Relaxed crystal structures

Li2ZnGeO4 (Pmn21), relaxed in r2SCAN+rVV10:
{"group": "Pmn2_1", "cell": {"a": 6.214, "b": 5.44, "c": 5.002}, "sites": [["Li", "4b", 0.249, 0.3339, 0.995], ["Zn", "2a", 0.5, 0.8318, 0.9965], ["Ge", "2a", 0, 0.8294, 0.0009], ["O", "4b", 0.2308, 0.6742, 0.885], ["O", "2a", 0, 0.1369, 0.8898], ["O", "2a", 0.5, 0.1706, 0.8528]]}

Na2CdSnO4 (Pmn21), relaxed in r2SCAN+rVV10:
{"group": "Pmn2_1", "cell": {"a": 6.991, "b": 6.412, "c": 5.554}, "sites": [["Na", "4b", 0.2466, 0.3383, 0.995], ["Cd", "2a", 0.5, 0.8391, 0.9974], ["Sn", "2a", 0, 0.8381, 0.0065], ["O", "4b", 0.2298, 0.6836, 0.9063], ["O", "2a", 0, 0.127, 0.8931], ["O", "2a", 0.5, 0.1578, 0.8595]]}

IF7 (Pmn21), relaxed in r2SCAN+rVV10:
{"group": "Pmn2_1", "cell": {"a": 7.992, "b": 5.026, "c": 5.462}, "sites": [["I", "2a", 0, 0.7295, 0], ["F", "2a", 0, 0.5548, 0.2918], ["F", "2a", 0, 0.8873, 0.7004], ["F", "2a", 0, 0.0319, 0.2011], ["F", "4b", 0.2205, 0.8547, 0.016], ["F", "4b", 0.1392, 0.4564, 0.8839]]}

K3BiO4 (Pmn21), relaxed in r2SCAN+rVV10:
{"group": "Pmn2_1", "cell": {"a": 8.319, "b": 7.168, "c": 5.967}, "sites": [["K", "4b", 0.2389, 0.3274, 0.986], ["K", "2a", 0.5, 0.8371, 0.9839], ["Bi", "2a", 0, 0.8254, 0.0156], ["O", "4b", 0.2012, 0.6907, 0.9244], ["O", "2a", 0, 0.0944, 0.924], ["O", "2a", 0.5, 0.1788, 0.8503]]}

Rb3BiO4 (Pmn21), relaxed in r2SCAN+rVV10:
{"group": "Pmn2_1", "cell": {"a": 8.565, "b": 7.419, "c": 6.349}, "sites": [["Rb", "4b", 0.2381, 0.3251, 0.986], ["Rb", "2a", 0.5, 0.8419, 0.9829], ["Bi", "2a", 0, 0.8221, 0.0085], ["O", "4b", 0.1946, 0.6935, 0.917], ["O", "2a", 0, 0.0803, 0.9158], ["O", "2a", 0.5, 0.1816, 0.8231]]}

CsRb2BiO4 (Pmn21), relaxed in r2SCAN+rVV10:
{"group": "Pmn2_1", "cell": {"a": 8.873, "b": 6.467, "c": 6.539}, "sites": [["Rb", "4b", 0.2511, 0.6887, 0], ["Cs", "2a", 0, 0.8375, 0.504], ["Bi", "2a", 0, 0.251, -0.0446], ["O", "4b", 0.1837, 0.09, 0.8794], ["O", "2a", 0, 0.4973, 0.7677], ["O", "2a", 0, 0.3743, 0.2374]]}

Cs2RbBiO4 (Pmmn), relaxed in r2SCAN+rVV10:
{"group": "Pmmn", "origin": 2, "cell": {"a": 6.633, "b": 8.793, "c": 6.915}, "sites": [["Cs", "4e", 0.25, 0.0031, 0.2252], ["Rb", "2a", 0.25, 0.25, 0.7331], ["Bi", "2b", 0.25, 0.75, 0.7932], ["O", "4e", 0.25, 0.5585, 0.6381], ["O", "4f", 0.5112, 0.25, 0.029]]}

KBiF6 (Pmn21), relaxed in r2SCAN+rVV10:
{"group": "Pmn2_1", "cell": {"a": 7.156, "b": 5.282, "c": 7.301}, "sites": [["K", "2a", 0, 0.4693, 0.41], ["Bi", "2a", 0, 0.0569, -0.0224], ["F", "2a", 0, 0.9178, 0.2342], ["F", "2a", 0, 0.2014, 0.7242], ["F", "4b", 0.1929, 0.3106, 0.0558], ["F", "4b", 0.1971, 0.809, 0.9098]]}

WO2Cl2·H2O (Pmn21), relaxed in r2SCAN+rVV10:
{"group": "Pmn2_1", "cell": {"a": 9.286, "b": 3.772, "c": 6.813}, "sites": [["W", "2a", 0, 0.2224, 0], ["O", "2a", 0, 0.2443, 0.2483], ["O", "2a", 0, 0.2422, 0.6646], ["O", "2a", 0, 0.7466, 0.965], ["H", "4b", 0.0838, 0.298, 0.586], ["Cl", "4b", 0.2462, 0.263, 0.9395]]}

WO2F2·H2O (Pmn21), relaxed in r2SCAN+rVV10:
{"group": "Pmn2_1", "cell": {"a": 7.792, "b": 3.792, "c": 6.713}, "sites": [["W", "2a", 0, 0.2704, 0], ["O", "2a", 0, 0.294, 0.2516], ["O", "2a", 0, 0.3104, 0.6628], ["O", "2a", 0, 0.8015, 0.9631], ["H", "4b", 0.0984, 0.3964, 0.5885], ["F", "4b", 0.2373, 0.3232, 0.9516]]}

WO2I2·H2O (Pmn21), relaxed in r2SCAN+rVV10:
{"group": "Pmn2_1", "cell": {"a": 10.086, "b": 3.76, "c": 7.821}, "sites": [["W", "2a", 0, 0.2538, 0], ["O", "2a", 0, 0.2579, 0.2163], ["O", "2a", 0, 0.2548, 0.6984], ["O", "2a", 0, 0.7555, 0.9648], ["H", "4b", 0.0771, 0.3588, 0.6429], ["I", "4b", 0.2647, 0.2495, 0.9384]]}

Cs3BiO4 (Pmmn), relaxed in r2SCAN+rVV10:
{"group": "Pmmn", "origin": 2, "cell": {"a": 6.544, "b": 9.237, "c": 6.774}, "sites": [["Cs", "2a", 0.25, 0.25, 0.1956], ["Cs", "4e", 0.25, 0.004, 0.7118], ["Bi", "2b", 0.25, 0.75, 0.2876], ["O", "4e", 0.25, 0.5666, 0.1312], ["O", "4f", 0.5082, 0.25, 0.5305]]}

Rb3BiO4 (Pmn21), relaxed in r2SCAN+rVV10:
{"group": "Pmn2_1", "cell": {"a": 8.352, "b": 6.552, "c": 6.66}, "sites": [["Rb", "4b", 0.2496, 0.6897, 0], ["Rb", "2a", 0, 0.8382, 0.5388], ["Bi", "2a", 0, 0.2492, -0.0515], ["O", "4b", 0.1933, 0.0874, 0.8711], ["O", "2a", 0, 0.4902, 0.7605], ["O", "2a", 0, 0.3766, 0.2222]]}

CsRb2BiO4 (Pmn21), relaxed in r2SCAN:
{"group": "Pmn2_1", "cell": {"a": 8.868, "b": 6.592, "c": 6.654}, "sites": [["Rb", "4b", 0.2518, 0.6942, 0], ["Cs", "2a", 0, 0.8336, 0.5144], ["Bi", "2a", 0, 0.2513, 0.9555], ["O", "4b", 0.1832, 0.0923, 0.8785], ["O", "2a", 0, 0.4959, 0.7742], ["O", "2a", 0, 0.3653, 0.2356]]}
